Relaxed structures from a DFT study of interstitial H near the interface of orthorhombic Hf0.5Zr0.5O2(100) on amorphous SiO2

They can include metastable forms and reference structures, such as a clean host or a free molecule. Learned potentials proposed many of the starting structures, and made any amorphous part.

A periodic cell (HHf25O174Si37Zr25, net moment 1 μB), relaxed in r2SCAN:
262
Lattice="11.3069 0 0 0.0483 11.343 0 0 0 25.8547" pbc="T T T"
O 9.682 7.994 0.003
O 11.18 10.275 0.024
O 6.731 1.064 0.147
O 2.872 6.01 0.156
O 4.942 7.65 0.216
O 7.26 8.839 0.245
O 9.305 1.881 0.277
O 0.338 6.78 0.312
O 4.871 4.111 0.396
O 2.439 10.92 0.367
Zr 2.42 1.844 0.949
Zr 9.111 4.122 0.938
Hf 1.089 4.974 0.941
Hf 3.553 9.303 1.054
Zr 11.296 8.611 1.181
Zr 4.644 5.839 1.284
Zr 6.835 10.693 1.267
Hf 10.463 0.613 1.433
Hf 5.911 2.775 1.351
Hf 8.229 7.399 1.394
O 8.802 10.737 1.729
O 4.253 1.589 1.767
O 10.915 3.684 1.82
O 6.596 6.19 1.844
O 1.863 8.437 1.87
O 7.692 3.318 2.423
O 2.027 3.414 2.431
O 5.32 10.084 2.397
O 0.939 1.092 2.464
O 8.898 5.609 2.573
O 4.164 7.912 2.643
O 9.917 7.925 2.553
O 6.485 1.023 2.731
O 3.213 5.582 2.659
O 11.045 10.236 2.676
O 0.705 6.116 2.927
O 5.291 4.018 2.999
O 7.486 8.672 2.955
O 3.011 10.719 3.02
O 9.789 1.617 3.107
Zr 4.597 0.511 3.611
Zr 0.265 2.855 3.615
Zr 7.06 5.114 3.644
Zr 2.43 7.323 3.609
Zr 9.28 9.695 3.716
Hf 5.649 8.586 3.949
Hf 7.949 1.818 4.012
Hf 3.429 4.076 4.016
Hf 10.309 6.3 4.007
Hf 1.258 10.893 3.981
O 3.48 1.982 4.441
O 10.327 4.234 4.508
O 5.82 6.527 4.453
O 1.246 8.794 4.478
O 8.086 11.099 4.499
O 0.506 1.289 5.049
O 9.576 8.091 5.05
O 5.066 10.339 5.025
O 7.297 3.559 5.064
O 2.756 5.813 5.122
O 1.677 3.558 5.224
O 8.473 5.828 5.208
O 3.946 8.085 5.249
O 6.182 1.3 5.315
O 10.718 10.388 5.256
O 4.681 4.248 5.71
O 0.188 6.514 5.709
O 6.96 8.805 5.656
O 2.466 11.074 5.719
O 9.16 2.006 5.761
Zr 0.108 8.628 6.244
Zr 2.304 1.807 6.294
Zr 9.118 4.085 6.294
Zr 4.565 6.35 6.284
Zr 6.856 10.887 6.253
Hf 10.368 0.633 6.623
Hf 8.116 7.418 6.578
Hf 3.661 9.678 6.615
Hf 5.856 2.882 6.657
Hf 1.373 5.13 6.666
O 4.154 1.723 7.141
O 6.43 6.223 7.091
O 1.95 8.518 7.106
O 8.695 10.785 7.139
O 10.948 3.965 7.169
O 0.829 1.143 7.644
O 9.915 7.939 7.628
O 7.632 3.443 7.738
O 3.15 5.666 7.703
O 5.429 10.233 7.662
O 8.779 5.695 7.836
O 11.093 10.205 7.797
O 2.004 3.399 7.919
O 4.289 7.982 7.862
O 6.546 1.163 7.976
O 7.525 8.529 8.324
O 9.738 1.72 8.433
O 5.242 3.955 8.418
O 0.756 6.248 8.352
O 3.054 10.805 8.363
Zr 9.323 9.632 8.809
Zr 6.932 5.248 8.918
Zr 2.509 7.44 8.89
Zr 4.705 0.665 8.966
Zr 0.196 2.881 8.975
H 7.338 11.126 8.996
Hf 10.218 6.386 9.191
Hf 1.232 10.857 9.195
Hf 7.926 2.036 9.341
Hf 5.699 8.71 9.301
Hf 3.423 4.031 9.377
O 1.163 8.774 9.62
O 5.688 6.621 9.684
O 7.995 11.148 9.713
O 10.259 4.335 9.808
O 3.486 1.972 9.889
O 0.538 1.225 10.2
O 9.615 8.136 10.228
O 2.737 5.844 10.28
O 10.616 10.419 10.336
O 5.143 10.48 10.273
O 7.295 3.733 10.428
O 8.409 5.982 10.415
O 3.889 8.222 10.543
O 6.198 1.476 10.649
O 1.556 3.599 10.592
O 11.314 6.544 11.024
O 6.978 8.922 10.966
O 9.157 2.169 11.113
O 4.674 4.313 11.063
O 2.22 10.778 11.107
Zr 0.149 8.679 11.44
Zr 9.04 4.284 11.517
Zr 4.459 6.428 11.469
Zr 2.195 1.599 11.597
Hf 10.198 0.496 11.715
Zr 6.694 10.949 11.719
Hf 8.237 7.57 11.841
Hf 1.26 5.29 11.867
Hf 5.893 3.044 12.13
O 6.396 6.386 12.169
O 1.836 8.215 12.28
Hf 3.339 9.545 12.323
O 8.526 11.117 12.341
O 10.879 4.005 12.518
O 0.304 1.521 12.786
O 3.027 5.827 12.87
O 9.901 8.205 12.875
O 3.465 0.885 13.018
O 8.79 5.821 13.005
O 11.019 10.334 12.964
O 6.085 1.25 13.169
O 7.466 3.812 13.244
O 4.629 7.757 13.203
O 5.195 10.354 13.155
O 1.93 3.349 13.297
Si 0.318 2.96 13.488
O 7.311 8.298 13.55
O 4.562 3.417 13.622
Si 6.119 7.253 13.586
Si 4.803 0.477 13.836
O 0.812 5.854 13.808
Si 10.35 9.282 14.023
Si 7.824 5.163 14.16
O 2.68 9.86 14.186
Si 3.191 3.538 14.422
Si 2.29 6.135 14.358
O 6.5 6.033 14.631
O 0.299 8.704 14.841
O 11.093 2.823 14.958
O 9.207 9.629 15.115
O 2.925 4.912 15.22
O 2.538 7.454 15.235
Si 1.866 8.932 15.204
O 4.765 0.662 15.46
O 2.862 2.359 15.491
O 8.716 4.993 15.494
O 0.37 0.338 15.977
Si 11.092 1.819 16.226
Si 4.094 1.833 16.395
O 9.519 7.377 16.449
O 9.529 1.626 16.596
O 5.048 3.155 16.556
Si 9.209 8.968 16.616
Si 9.418 5.787 16.733
O 1.773 9.574 16.709
O 10.813 5.035 17.08
Si 0.54 10.53 17.144
O 7.493 3.089 17.328
O 0.565 2.644 17.377
O 7.781 9.165 17.411
O 10.438 9.724 17.381
Si 6.032 3.588 17.766
O 3.658 1.407 17.903
Si 8.705 2.192 17.861
O 8.623 5.589 18.109
Si 11.087 3.833 18.151
O 6.083 5.165 18.161
O 0.798 0.013 18.504
O 8.098 0.94 18.667
O 9.729 3.119 18.722
Si 7.077 8.93 18.885
Si 7.329 5.823 19.008
O 5.563 2.748 19.065
O 5.464 9.083 19.18
O 7.304 7.396 19.293
Si 4.248 1.857 19.364
O 0.67 4.349 19.365
O 1.302 6.922 19.698
O 7.804 9.963 19.895
Si 8.449 0.071 19.979
Si 0.316 10.965 19.98
O 0.556 9.386 20.068
O 10.071 11.264 20.129
O 4.708 0.54 20.154
O 3.293 2.672 20.408
O 7.474 5.074 20.426
Si 1.173 5.46 20.386
O 3.092 8.767 20.426
Si 1.56 8.26 20.58
Si 4.701 8.813 20.611
O 2.636 5.116 20.947
O 1.012 0.451 21.13
O 7.95 0.895 21.25
O 5.084 4.377 21.204
O 5.195 7.451 21.342
Si 3.575 3.921 21.441
Si 4.696 0.167 21.735
Si 6.587 4.627 21.697
O 0.179 5.553 21.665
O 5.097 9.945 21.708
O 1.081 7.966 22.107
O 7.222 3.268 22.27
O 3.268 0.405 22.39
Si 7.234 1.672 22.433
Si 1.698 0.66 22.561
O 5.74 1.074 22.572
O 6.505 5.779 22.836
Si 0.455 6.646 22.834
Si 5.466 7.026 22.887
O 3.392 3.681 23.039
O 1.407 2.143 23.143
O 4.088 6.68 23.645
O 10.401 6.793 23.683
O 6.171 8.225 23.74
O 1.215 10.932 23.668
O 8.101 1.401 23.777
O 1.613 6.213 23.858
Si 2.516 2.856 24.131
Si 2.828 6.947 24.661
O 3.311 1.733 24.962
O 2.658 8.478 25.153
Si 5.878 8.679 25.245
Si 7.928 1.903 25.278
Si 10.189 6.449 25.268
Si 1.132 11.107 25.256
O 1.873 3.589 25.482
O 10.684 4.798 25.513
O 7.435 3.406 25.634
O 5.205 10.105 25.626
O 0.59 1.232 25.785
O 8.639 5.902 25.807

A periodic cell (HHf25O174Si37Zr25, charge -1), relaxed in r2SCAN:
262
Lattice="11.3069 0 0 0.0483 11.343 0 0 0 25.8547" pbc="T T T"
O 9.684 7.997 0.009
O 11.185 10.273 0.03
O 6.725 1.074 0.159
O 2.876 6.012 0.166
O 4.942 7.653 0.228
O 7.261 8.847 0.248
O 9.303 1.889 0.281
O 0.346 6.791 0.314
O 4.876 4.127 0.397
O 2.442 10.926 0.372
Zr 2.412 1.85 0.964
Zr 9.11 4.13 0.955
Hf 1.092 4.986 0.966
Hf 3.553 9.311 1.074
Zr 11.292 8.614 1.2
Zr 4.643 5.845 1.311
Zr 6.83 10.7 1.28
Hf 10.459 0.621 1.442
Hf 5.903 2.789 1.364
Hf 8.225 7.407 1.405
O 8.794 10.75 1.736
O 4.246 1.605 1.776
O 10.915 3.688 1.823
O 6.597 6.203 1.853
O 1.862 8.449 1.874
O 7.684 3.326 2.427
O 2.023 3.417 2.443
O 5.309 10.088 2.399
O 0.935 1.098 2.457
O 8.894 5.618 2.581
O 9.905 7.937 2.564
O 6.478 1.026 2.742
O 3.192 5.588 2.664
O 4.158 7.918 2.657
O 11.032 10.247 2.685
O 0.691 6.132 2.925
O 5.283 4.046 2.997
O 7.477 8.693 2.958
O 3.006 10.732 3.02
O 9.779 1.625 3.106
Zr 4.598 0.516 3.632
Zr 0.259 2.865 3.634
Zr 2.423 7.337 3.634
Zr 7.061 5.126 3.666
Zr 9.265 9.711 3.735
Hf 7.94 1.826 4.03
Hf 3.429 4.089 4.038
Hf 10.301 6.312 4.025
Hf 5.646 8.6 3.971
Hf 1.253 10.9 3.987
O 3.499 1.995 4.464
O 10.329 4.253 4.506
O 5.82 6.54 4.459
O 1.238 8.81 4.487
O 8.08 11.111 4.532
O 0.502 1.297 5.03
O 5.057 10.345 5.027
O 7.289 3.567 5.061
O 2.752 5.824 5.122
O 9.562 8.108 5.062
O 1.683 3.562 5.239
O 8.473 5.843 5.225
O 6.167 1.306 5.331
O 3.934 8.087 5.252
O 10.71 10.4 5.269
O 9.164 2.03 5.747
O 4.678 4.253 5.722
O 0.188 6.538 5.708
O 6.953 8.824 5.674
O 2.468 11.097 5.713
Zr 2.331 1.811 6.32
Zr 9.102 4.098 6.318
Zr 4.573 6.362 6.307
Zr 0.067 8.645 6.279
Zr 6.84 10.911 6.312
Hf 10.366 0.656 6.617
Hf 8.11 7.448 6.619
Hf 3.616 9.678 6.616
Hf 5.849 2.877 6.7
Hf 1.365 5.15 6.667
O 10.953 3.996 7.148
O 6.438 6.232 7.095
O 1.919 8.536 7.11
O 4.145 1.734 7.245
O 8.675 10.853 7.179
O 0.829 1.141 7.592
O 5.339 10.248 7.643
O 7.624 3.458 7.724
O 3.146 5.669 7.687
O 9.895 7.973 7.653
O 11.026 10.236 7.823
O 1.997 3.406 7.941
O 8.786 5.713 7.859
O 4.292 7.991 7.862
O 6.56 1.176 7.961
O 0.747 6.26 8.345
O 7.502 8.575 8.333
O 9.77 1.818 8.387
O 5.242 3.988 8.428
O 3.042 10.788 8.39
Zr 6.941 5.261 8.935
Zr 2.519 7.43 8.89
Zr 9.219 9.758 8.902
Zr 0.181 2.916 8.96
Zr 4.813 0.54 9.052
Hf 10.216 6.461 9.204
Hf 1.2 10.84 9.158
Hf 5.678 8.823 9.347
Hf 7.952 1.97 9.353
Hf 3.434 4.001 9.376
H 6.506 10.664 9.485
O 1.193 8.759 9.621
O 5.738 6.663 9.689
O 10.319 4.39 9.831
O 8.437 0.042 10.023
O 3.539 1.949 10.017
O 0.608 1.249 10.091
O 2.736 5.807 10.253
O 9.585 8.189 10.254
O 7.299 3.732 10.423
O 8.426 6.003 10.424
O 10.735 10.38 10.372
O 3.872 8.17 10.505
O 6.196 1.465 10.596
O 1.602 3.549 10.643
O 4.702 10.469 10.612
O 11.332 6.585 11.024
O 6.958 8.94 11.001
O 4.674 4.308 11.055
O 9.165 2.261 11.168
O 2.086 10.835 11.162
Zr 4.474 6.421 11.44
Zr 2.161 1.531 11.524
Zr 9.054 4.308 11.514
Zr 0.201 8.713 11.47
Zr 6.715 10.957 11.61
Hf 9.945 0.417 11.659
Hf 1.244 5.287 11.848
Hf 8.258 7.579 11.867
Hf 5.918 3.064 12.117
O 6.406 6.367 12.171
Hf 3.439 9.608 12.233
O 1.899 8.277 12.272
O 10.876 4.032 12.535
O 0.249 1.508 12.608
O 8.42 11.112 12.594
O 3.024 5.818 12.831
O 3.486 0.91 12.945
O 9.926 8.202 12.898
O 8.793 5.834 13.026
O 10.958 10.379 12.961
O 6.075 1.294 13.108
O 4.642 7.766 13.158
O 5.257 10.369 13.185
O 1.899 3.282 13.278
O 7.459 3.826 13.256
Si 0.281 2.889 13.412
O 4.53 3.422 13.579
Si 6.117 7.247 13.575
O 7.327 8.268 13.573
Si 4.824 0.491 13.793
O 0.814 5.899 13.772
Si 10.355 9.31 14.025
O 2.755 9.918 14.146
Si 7.811 5.175 14.164
Si 2.296 6.161 14.312
Si 3.161 3.535 14.385
O 6.478 6.029 14.638
O 0.343 8.769 14.816
O 11.055 2.711 14.883
Si 1.928 8.979 15.135
O 9.228 9.618 15.149
O 2.894 4.916 15.175
O 2.571 7.481 15.176
O 4.787 0.714 15.418
O 2.862 2.377 15.486
O 8.693 4.995 15.509
O 0.373 0.303 15.977
Si 11.076 1.776 16.196
Si 4.111 1.86 16.367
O 9.549 7.361 16.463
O 9.52 1.586 16.603
O 5.058 3.188 16.551
Si 9.252 8.953 16.636
Si 9.424 5.775 16.735
O 1.841 9.577 16.672
O 10.816 5.008 17.061
Si 0.595 10.496 17.133
O 0.554 2.626 17.329
O 7.504 3.091 17.328
O 7.831 9.154 17.45
O 10.5 9.682 17.4
Si 6.045 3.602 17.761
O 3.682 1.421 17.878
Si 8.703 2.176 17.859
Si 11.094 3.808 18.127
O 8.652 5.585 18.131
O 6.109 5.176 18.17
O 0.912 11.32 18.499
O 8.071 0.947 18.684
O 9.74 3.096 18.714
Si 7.106 8.922 18.909
Si 7.355 5.82 19.025
O 5.573 2.76 19.06
O 5.487 9.061 19.185
Si 4.261 1.859 19.345
O 0.675 4.329 19.346
O 7.34 7.391 19.33
O 1.287 6.905 19.693
O 7.807 9.969 19.925
Si 8.462 0.075 19.981
Si 0.338 10.955 19.964
O 4.714 0.537 20.132
O 0.56 9.377 20.088
O 10.089 11.266 20.06
O 3.305 2.667 20.397
O 7.486 5.063 20.44
Si 1.17 5.439 20.377
O 3.098 8.733 20.409
Si 1.562 8.239 20.578
Si 4.706 8.794 20.607
O 2.639 5.104 20.928
O 0.999 0.448 21.134
O 5.089 4.37 21.213
O 8.01 0.894 21.274
Si 3.577 3.912 21.438
O 5.203 7.442 21.353
Si 4.695 0.165 21.713
Si 6.591 4.62 21.708
O 0.188 5.529 21.667
O 5.083 9.94 21.695
O 1.091 7.941 22.104
O 7.227 3.259 22.275
O 3.268 0.414 22.369
Si 7.249 1.662 22.438
O 5.754 1.06 22.541
Si 1.697 0.661 22.562
O 6.509 5.774 22.845
Si 0.464 6.625 22.839
Si 5.469 7.021 22.901
O 3.383 3.676 23.034
O 1.404 2.144 23.143
O 4.092 6.671 23.652
O 10.409 6.784 23.686
O 6.169 8.224 23.75
O 1.227 10.933 23.673
O 8.091 1.395 23.794
O 1.624 6.202 23.863
Si 2.51 2.858 24.14
Si 2.832 6.947 24.673
O 3.306 1.734 24.963
O 2.666 8.48 25.152
Si 7.923 1.911 25.293
Si 10.194 6.453 25.279
Si 5.876 8.682 25.258
Si 1.135 11.108 25.264
O 1.871 3.595 25.489
O 10.687 4.808 25.527
O 7.434 3.416 25.638
O 5.204 10.11 25.629
O 0.586 1.234 25.781
O 8.641 5.909 25.814

A periodic cell (HHf25O174Si37Zr25, net moment 1 μB), relaxed in r2SCAN:
262
Lattice="11.3069 0 0 0.0483 11.343 0 0 0 25.8547" pbc="T T T"
O 9.682 7.989 0
O 11.181 10.271 0.027
O 6.726 1.065 0.158
O 2.872 6.005 0.16
O 4.941 7.647 0.22
O 7.259 8.837 0.249
O 9.301 1.88 0.281
O 0.339 6.778 0.311
O 4.87 4.109 0.401
O 2.44 10.916 0.368
Zr 9.11 4.119 0.942
Hf 1.088 4.971 0.944
Zr 2.418 1.841 0.951
Hf 3.551 9.295 1.053
Zr 11.292 8.606 1.184
Zr 4.643 5.836 1.292
Zr 6.83 10.69 1.271
Hf 10.462 0.61 1.435
Hf 5.907 2.775 1.359
Hf 8.228 7.396 1.395
O 8.795 10.736 1.737
O 4.249 1.589 1.774
O 10.915 3.679 1.82
O 6.596 6.189 1.848
O 1.86 8.439 1.873
O 7.689 3.316 2.427
O 2.027 3.41 2.439
O 5.317 10.082 2.402
O 0.936 1.087 2.458
O 8.898 5.606 2.574
O 9.912 7.925 2.554
O 6.481 1.02 2.744
O 3.21 5.583 2.664
O 4.162 7.914 2.65
O 11.037 10.234 2.682
O 0.702 6.118 2.926
O 5.289 4.024 3.003
O 7.483 8.671 2.962
O 3.008 10.721 3.025
O 9.784 1.613 3.109
Zr 4.594 0.507 3.619
Zr 0.263 2.852 3.618
Zr 7.062 5.112 3.648
Zr 2.426 7.328 3.617
Zr 9.269 9.697 3.72
Hf 7.946 1.814 4.02
Hf 3.429 4.078 4.022
Hf 10.309 6.298 4.008
Hf 5.649 8.59 3.96
Hf 1.254 10.887 3.981
O 3.492 1.984 4.458
O 10.332 4.235 4.508
O 5.822 6.531 4.458
O 1.241 8.796 4.489
O 8.084 11.097 4.524
O 0.504 1.285 5.036
O 5.064 10.339 5.034
O 7.294 3.556 5.062
O 2.755 5.815 5.125
O 9.572 8.09 5.051
O 1.681 3.555 5.234
O 8.476 5.821 5.209
O 6.178 1.299 5.34
O 3.94 8.085 5.252
O 10.71 10.385 5.269
O 4.68 4.247 5.718
O 0.188 6.52 5.711
O 6.956 8.81 5.68
O 2.47 11.082 5.716
O 9.161 2.01 5.758
Zr 2.312 1.803 6.296
Zr 9.111 4.081 6.301
Zr 4.577 6.351 6.286
Zr 0.08 8.631 6.265
Zr 6.848 10.895 6.288
Hf 10.365 0.634 6.615
Hf 8.125 7.414 6.582
Hf 3.644 9.677 6.612
Hf 5.858 2.885 6.675
Hf 1.37 5.138 6.66
O 6.437 6.198 7.084
O 1.933 8.547 7.119
O 4.141 1.737 7.204
O 10.957 3.975 7.157
O 8.675 10.818 7.173
O 0.824 1.131 7.606
O 9.904 7.956 7.639
O 7.629 3.442 7.728
O 3.154 5.659 7.699
O 5.385 10.242 7.668
O 8.797 5.688 7.839
O 11.034 10.217 7.825
O 1.999 3.395 7.943
O 4.297 7.986 7.859
O 6.534 1.172 7.998
O 0.759 6.263 8.344
O 7.529 8.452 8.334
O 9.763 1.774 8.416
O 5.244 3.963 8.431
O 3.057 10.819 8.378
Zr 6.948 5.25 8.916
Zr 2.52 7.441 8.884
Zr 9.221 9.713 8.877
Zr 4.75 0.633 8.993
Zr 0.178 2.9 8.957
Hf 1.21 10.841 9.149
Hf 10.22 6.433 9.184
H 7.07 10.53 9.226
Hf 5.716 8.754 9.309
Hf 7.938 1.978 9.358
Hf 3.429 4.048 9.354
O 1.208 8.777 9.636
O 5.709 6.635 9.683
O 10.311 4.372 9.824
O 3.532 1.974 9.995
O 8.361 11.334 10
O 0.61 1.23 10.123
O 9.612 8.165 10.241
O 2.734 5.832 10.262
O 7.297 3.728 10.425
O 8.421 5.996 10.41
O 10.709 10.388 10.362
O 5.027 10.473 10.377
O 3.893 8.207 10.525
O 1.604 3.556 10.637
O 6.207 1.453 10.65
O 11.328 6.569 11.021
O 7.018 8.976 10.972
O 4.664 4.309 11.06
O 2.222 10.856 11.123
O 9.172 2.238 11.155
Zr 2.173 1.569 11.525
Zr 9.048 4.305 11.511
Zr 4.468 6.424 11.45
Zr 0.167 8.691 11.454
Hf 10.011 0.436 11.67
Zr 6.737 10.982 11.742
Hf 8.257 7.579 11.847
Hf 1.245 5.286 11.86
Hf 5.909 3.066 12.127
O 6.403 6.401 12.16
O 1.874 8.268 12.273
Hf 3.401 9.56 12.266
O 10.873 4.023 12.529
O 0.273 1.509 12.628
O 8.474 11.155 12.612
O 3.022 5.83 12.843
O 9.91 8.213 12.888
O 10.987 10.365 12.95
O 3.483 0.984 12.961
O 8.79 5.838 13.013
O 6.083 1.296 13.171
O 7.452 3.84 13.245
O 4.635 7.783 13.166
O 5.202 10.403 13.154
O 1.899 3.302 13.281
Si 0.284 2.901 13.428
O 7.31 8.32 13.538
O 4.534 3.438 13.593
Si 6.12 7.276 13.57
Si 4.792 0.523 13.818
O 0.809 5.895 13.778
Si 10.356 9.31 14.024
O 2.732 9.903 14.141
Si 7.815 5.185 14.161
Si 2.29 6.158 14.328
Si 3.163 3.538 14.4
O 6.492 6.061 14.625
O 0.336 8.749 14.81
O 11.042 2.714 14.887
O 9.227 9.623 15.139
O 2.891 4.918 15.188
O 2.569 7.482 15.183
Si 1.91 8.969 15.153
O 4.748 0.694 15.44
O 2.849 2.375 15.488
O 8.694 4.996 15.5
O 0.364 0.303 15.972
Si 11.063 1.775 16.203
Si 4.085 1.857 16.39
O 9.538 7.363 16.447
O 9.509 1.582 16.601
O 5.041 3.178 16.553
Si 9.241 8.954 16.632
Si 9.419 5.778 16.733
O 1.828 9.583 16.673
O 10.812 5.012 17.056
Si 0.58 10.503 17.137
O 0.546 2.627 17.327
O 7.49 3.085 17.319
O 7.818 9.154 17.436
O 10.489 9.682 17.392
Si 6.034 3.596 17.762
O 3.656 1.42 17.895
Si 8.691 2.176 17.858
Si 11.085 3.81 18.126
O 8.641 5.584 18.12
O 6.098 5.171 18.162
O 0.898 11.326 18.498
O 8.063 0.945 18.682
O 9.729 3.1 18.706
Si 7.096 8.921 18.902
Si 7.344 5.818 19.018
O 5.561 2.755 19.059
O 5.48 9.065 19.18
O 0.671 4.327 19.341
O 7.327 7.389 19.316
Si 4.251 1.857 19.358
O 1.281 6.905 19.686
O 7.809 9.962 19.915
Si 8.456 0.071 19.978
Si 0.33 10.954 19.966
O 4.712 0.536 20.14
O 0.555 9.376 20.083
O 10.083 11.269 20.062
O 3.295 2.665 20.406
O 7.479 5.059 20.431
Si 1.165 5.439 20.371
O 3.092 8.733 20.402
Si 1.557 8.238 20.572
Si 4.7 8.793 20.602
O 2.633 5.106 20.928
O 1 0.445 21.131
O 5.083 4.372 21.208
O 7.996 0.886 21.27
O 5.198 7.439 21.344
Si 3.572 3.916 21.437
Si 4.693 0.158 21.72
Si 6.587 4.616 21.701
O 0.181 5.527 21.659
O 5.076 9.933 21.697
O 1.091 7.938 22.1
O 7.218 3.253 22.271
O 3.267 0.412 22.375
Si 7.243 1.657 22.434
Si 1.696 0.655 22.558
O 5.752 1.05 22.554
O 6.506 5.769 22.84
Si 0.459 6.621 22.829
Si 5.467 7.016 22.89
O 3.382 3.679 23.035
O 1.402 2.137 23.144
O 4.089 6.671 23.647
O 10.405 6.778 23.679
O 6.17 8.218 23.743
O 1.223 10.926 23.668
O 8.095 1.392 23.789
O 1.615 6.195 23.859
Si 2.511 2.852 24.13
Si 2.827 6.937 24.661
O 3.309 1.73 24.961
O 2.658 8.469 25.152
Si 5.878 8.675 25.248
Si 7.923 1.902 25.286
Si 10.19 6.445 25.267
Si 1.134 11.102 25.257
O 1.87 3.585 25.484
O 10.684 4.795 25.517
O 7.432 3.405 25.639
O 5.205 10.101 25.627
O 0.588 1.228 25.782
O 8.639 5.899 25.809
